Relaxed surfaces of LaAl3Ge3 (R-3)

Miller indices refer to the conventional cell with roughly a = 7.3 Å, c = 21.6 Å. A slab's termination, or an adsorbate's site, needn't be the most stable one. Unless it was free, the lattice is the bulk crystal's, which may come from another functional.

A (11-23) slab (24 Al, 24 Ge and 8 La atoms), relaxed in r2SCAN:
56
Lattice="8.3685 0 0 3.1369 12.1519 0 0 0 27.2728" pbc="T T F"
Al 4.524 3.124 8.22
Al 6.618 11.292 8.182
Al 5.588 7.194 8.264
Ge 2.724 1.493 8.486
Ge 3.795 5.467 8.473
Ge 4.831 9.562 8.476
La 0.103 0.023 8.82
La 2.215 8.02 8.826
Ge 8.884 10.658 8.77
Ge 6.796 2.583 8.909
Ge 7.855 6.599 8.92
Al 5.101 0.806 9.78
Al 6.135 4.893 9.802
Al 7.257 8.966 9.79
Al 2.407 1.547 11.037
Al 3.469 5.574 11.022
Al 4.468 9.643 11.054
Ge 1.717 3.88 11.741
Ge 2.735 7.944 11.779
Ge 3.756 11.968 11.763
La 7.342 2.425 11.99
La 8.374 6.462 11.998
Ge 4.639 0.923 12.275
Ge 5.684 5.008 12.337
Ge 6.718 9.112 12.251
Al 3.945 3.292 12.999
Al 5.002 7.34 12.978
Al 6.021 11.427 13.008
Al 1.305 3.964 14.265
Al 2.324 8.051 14.295
Al 3.381 12.099 14.273
Ge 10.011 10.383 14.936
Ge 7.919 2.316 14.998
Ge 8.976 6.279 15.022
La 5.215 0.814 15.282
La 7.321 8.929 15.274
Ge 3.57 3.423 15.51
Ge 4.591 7.447 15.494
Ge 5.61 11.511 15.532
Al 1.782 1.692 16.236
Al 2.858 5.748 16.219
Al 3.857 9.817 16.25
Al 7.457 2.433 17.492
Al 8.437 6.424 17.483
Al 9.56 10.498 17.47
Ge 5.762 0.657 18.363
La 5.112 7.371 18.446
Ge 7.84 8.792 18.353
La 4.087 3.216 18.453
Ge 6.81 4.732 18.502
Ge 1.465 1.746 18.787
Ge 2.495 5.829 18.797
Ge 3.531 9.924 18.8
Al 10.107 8.197 19.009
Al 8.034 0.115 19.053
Al 9.077 4.099 19.09

A (0001) slab (12 Al, 12 Ge and 4 La atoms), relaxed in r2SCAN:
28
Lattice="7.2459 0 0 -3.6229 6.2751 0 0 0 30.1103" pbc="T T F"
La 0 0 8.252
Ge 2.479 0.008 9.671
Ge 5.999 2.143 9.671
Ge 2.39 4.124 9.671
Al 1.187 2.078 10.518
Al -2.417 4.208 10.518
Al 1.23 6.264 10.518
Al -1.194 2.089 12.338
Al 2.41 4.197 12.338
Al -1.217 6.264 12.338
Ge 4.81 0.031 13.15
Ge 1.245 2.094 13.15
Ge 4.814 4.15 13.15
La 0 0 15.03
La 0 4.183 15.081
Ge 2.432 0.033 16.96
Ge 6.001 2.09 16.96
Ge 2.435 4.152 16.96
Al 1.194 2.094 17.773
Al -2.406 4.194 17.773
Al 1.213 6.262 17.773
Al -1.187 2.106 19.593
Al 2.393 4.194 19.593
Al -1.206 6.25 19.593
Ge 4.856 0.06 20.439
Ge 1.247 2.04 20.439
Ge 4.766 4.175 20.439
La 0 4.183 21.859

A (10-11) slab (12 Al, 12 Ge and 4 La atoms), relaxed in r2SCAN:
28
Lattice="7.2459 0 0 -3.6229 7.5436 0 0 0 26.6506" pbc="T T F"
Ge 1.263 6.673 7.74
Al -1.069 5.99 8.362
Ge -1.267 3.541 8.657
Al 1.084 4.441 8.777
La 3.692 1.5 9.252
Ge -2.484 7.407 9.81
Al 2.372 6.591 10.067
Al 4.87 4.836 10.594
Ge 2.5 4.026 10.834
La 0.004 2.315 11.27
Ge 4.814 0.452 11.869
Al -1.211 7.239 12.049
Al 1.225 5.452 12.554
Ge -1.227 4.732 12.83
Ge 1.227 1.072 13.821
Al 6.02 0.352 14.096
Al -2.412 6.109 14.601
Ge 2.432 5.352 14.782
La -0.004 3.489 15.38
Ge 4.746 1.778 15.816
Al 2.376 0.968 16.057
Al 1.251 6.756 16.584
Ge -1.139 5.94 16.841
La 3.554 4.304 17.399
Al 6.162 1.362 17.873
Ge 1.267 2.263 17.994
Al -2.554 7.357 18.289
Ge 2.36 6.675 18.91

A (11-26) slab (30 Al, 30 Ge and 10 La atoms), relaxed in r2SCAN:
70
Lattice="11.0695 0 0 -4.743 11.6195 0 0 0 28.4328" pbc="T T F"
La 1.081 5.02 8.06
Ge 3.669 3.73 8.248
Ge 2.044 7.679 8.297
Ge 0.407 11.476 8.251
Al 5.668 2.238 8.43
Al 2.45 10.122 8.365
Al 4.074 6.213 8.495
Ge 4.411 10.814 9.633
Ge 7.554 3.097 9.77
Ge 5.988 6.934 9.809
Al 7.001 0.564 10.218
Al 5.459 4.47 10.256
Al 3.878 8.4 10.276
La -3.83 9.671 10.441
La 10.254 1.891 10.527
Al -0.535 11.035 10.547
Al 2.62 3.335 10.57
Al 0.997 7.225 10.603
Ge 2.082 0.855 10.81
Ge -1.085 8.559 10.825
Ge 0.455 4.733 10.876
Ge 5.924 0.106 12.48
Ge 4.262 3.988 12.49
Ge 2.692 7.923 12.463
Al 3.81 1.504 12.71
Al 0.562 9.294 12.748
Al 2.216 5.428 12.76
La 7.115 2.91 12.922
La 5.541 6.759 12.912
Al 0.992 0.398 13.11
Al -2.119 8.153 13.101
Al -0.613 4.305 13.159
Ge 8.388 5.695 13.374
Ge 6.789 9.567 13.428
Ge 9.967 1.788 13.477
Ge 2.694 1.121 14.955
Ge 1.129 4.961 15.005
Ge -0.47 8.833 15.059
Al 0.599 2.511 15.323
Al -1.033 6.375 15.332
Al -2.538 10.223 15.274
La 5.546 -0.001 15.511
La 2.377 7.769 15.52
Al 8.85 1.405 15.723
Al 7.356 5.234 15.684
Al 5.701 9.101 15.673
Ge 3.656 10.54 15.943
Ge 6.737 2.802 15.952
Ge 5.226 6.605 15.969
Ge -0.49 2.054 17.623
Ge -2.067 5.969 17.608
Ge -3.607 9.795 17.557
Al 6.921 7.303 17.83
La 2.407 1.018 17.906
Al 8.453 3.493 17.885
Al 5.298 11.193 17.863
La 0.678 4.857 17.992
Al 5.66 2.344 18.215
Al 4.04 6.128 18.157
Al 2.459 10.058 18.177
Ge 1.93 7.594 18.624
Ge 0.364 11.431 18.663
Ge 3.506 3.714 18.8
Al 3.844 8.315 19.938
Al 6.993 0.671 20.003
Al 5.468 4.406 20.068
Ge 5.874 6.85 20.136
Ge 7.511 3.052 20.181
Ge 4.249 10.798 20.185
La 6.837 9.509 20.373
